Relaxed surfaces of Co2TiIn (P4/mmm)

Miller indices refer to the conventional cell with roughly a = 3.0 Å, c = 6.3 Å. A slab's termination, or an adsorbate's site, needn't be the most stable one. Unless it was free, the lattice is the bulk crystal's, which may come from another functional.

A (001) slab (8 Co, 4 In and 4 Ti atoms, net moment 1 μB), relaxed in r2SCAN:
16
Lattice="4.2951 0 0 0 4.2951 0 0 0 27.0555" pbc="T T F"
In 0 0 7.543
Co 2.148 0 9.1
Co 0 2.148 9.1
Ti 2.148 2.148 10.398
Ti 0 0 10.464
Co 2.148 0 11.804
Co 0 2.148 11.804
In 0 0 13.54
In 2.148 2.148 13.516
Co 2.148 0 15.252
Co 0 2.148 15.252
Ti 2.148 2.148 16.592
Ti 0 0 16.658
Co 2.148 0 17.955
Co 0 2.148 17.955
In 2.148 2.148 19.512

A (001) slab (4 Co, 2 In and 2 Ti atoms), relaxed in r2SCAN with the first 4 atoms held:
8
Lattice="3.0371 0 0 0 3.0371 0 0 0 25.3329" pbc="T T F"
Co 1.519 1.519 10.082
In 0 0 11.805
Co 1.519 1.519 13.528
Ti 0 0 14.894
Co 1.519 1.519 7.411
Ti 0 0 8.681
Co 1.519 1.519 16.31
In 0 0 17.989

A (110) slab (20 Co, 10 In and 10 Ti atoms), relaxed in r2SCAN:
40
Lattice="4.2951 0 0 0 12.3555 0 0 0 23.2902" pbc="T T F"
In 2.148 3.089 7.125
In 2.148 9.267 7.125
Ti 2.148 0 7.403
Ti 2.148 6.178 7.403
Co 0 1.401 7.477
Co 0 4.777 7.477
Co 0 7.579 7.477
Co 0 10.954 7.477
Co 2.148 1.358 9.445
Co 2.148 4.82 9.445
Co 2.148 7.536 9.445
Co 2.148 10.998 9.445
Ti 0 0 9.5
In 0 3.089 9.515
Ti 0 6.178 9.5
In 0 9.267 9.515
Ti 2.148 0 11.645
Co 0 1.364 11.645
In 2.148 3.089 11.645
Co 0 4.814 11.645
Ti 2.148 6.178 11.645
Co 0 7.542 11.645
In 2.148 9.267 11.645
Co 0 10.991 11.645
Ti 0 0 13.79
Co 2.148 1.358 13.845
In 0 3.089 13.775
Co 2.148 4.82 13.845
Ti 0 6.178 13.79
Co 2.148 7.536 13.845
In 0 9.267 13.775
Co 2.148 10.998 13.845
Co 0 1.401 15.814
Co 0 4.777 15.814
Co 0 7.579 15.814
Co 0 10.954 15.814
Ti 2.148 0 15.887
Ti 2.148 6.178 15.887
In 2.148 3.089 16.166
In 2.148 9.267 16.166

A (102) slab (20 Co, 10 In and 10 Ti atoms), relaxed in r2SCAN:
40
Lattice="3.0371 0 0 0 17.3275 0 0 0 23.6124" pbc="T T F"
In 0 2.22 7.358
In 0 10.883 7.358
Ti 0 6.571 7.503
Co 1.519 8.548 7.488
Ti 0 15.235 7.503
Co 1.519 17.211 7.488
Co 1.519 4.475 7.65
Co 1.519 13.138 7.65
Co 1.519 6.443 9.49
Co 1.519 15.107 9.49
Ti 0 4.385 9.611
Ti 0 13.049 9.611
In 0 0.088 9.673
In 0 8.752 9.673
Co 1.519 2.339 9.78
Co 1.519 11.003 9.78
Co 1.519 4.321 11.642
Co 1.519 12.985 11.642
Ti 0 2.276 11.806
In 0 6.608 11.806
Ti 0 10.94 11.806
In 0 15.271 11.806
Co 1.519 0.23 11.97
Co 1.519 8.894 11.97
Co 1.519 2.212 13.832
Co 1.519 10.876 13.832
In 0 4.464 13.939
In 0 13.127 13.939
Ti 0 0.166 14.001
Ti 0 8.83 14.001
Co 1.519 6.772 14.122
Co 1.519 15.436 14.122
Co 1.519 0.077 15.962
Co 1.519 8.741 15.962
Co 1.519 4.668 16.124
Ti 0 6.645 16.109
Co 1.519 13.331 16.124
Ti 0 15.308 16.109
In 0 2.332 16.255
In 0 10.996 16.255

A (111) slab (24 Co, 12 In and 12 Ti atoms, net moment 1.5 μB), relaxed in r2SCAN:
48
Lattice="4.2951 0 0 0 13.0808 0 0 0 27.768" pbc="T T F"
Co 0 11.074 7.651
Ti 2.148 12.488 7.956
Co 0 0.632 8.43
In 2.148 2.347 8.582
In 0 8.693 8.741
Co 2.148 10.429 9.281
Co 0 3.779 9.503
Ti 2.148 5.127 9.833
Ti 0 11.672 9.879
Co 0 6.437 10.32
Co 2.148 12.986 10.261
In 2.148 8.069 10.765
In 0 1.523 10.883
Co 2.148 3.172 11.359
Co 0 9.646 11.431
Ti 0 4.438 11.846
Ti 2.148 10.949 11.864
Co 2.148 5.735 12.233
Co 0 12.24 12.329
In 2.148 0.806 12.874
In 0 7.352 12.872
Co 2.148 8.962 13.436
Co 0 2.441 13.45
Ti 2.148 3.732 13.865
Ti 0 10.248 13.903
Co 0 5.019 14.332
Co 2.148 11.539 14.318
In 0 0.093 14.894
In 2.148 6.628 14.896
Co 2.148 1.74 15.439
Co 0 8.245 15.535
Ti 0 3.031 15.904
Ti 2.148 9.542 15.922
Co 2.148 4.334 16.337
Co 0 10.808 16.409
In 2.148 12.457 16.885
In 0 5.911 17.003
Co 2.148 7.543 17.448
Co 0 0.994 17.507
Ti 2.148 2.308 17.889
Ti 0 8.853 17.935
Co 2.148 10.201 18.265
Co 0 3.551 18.487
In 2.148 5.287 19.027
In 0 11.633 19.186
Co 2.148 0.267 19.338
Ti 0 1.492 19.812
Co 2.148 2.906 20.117
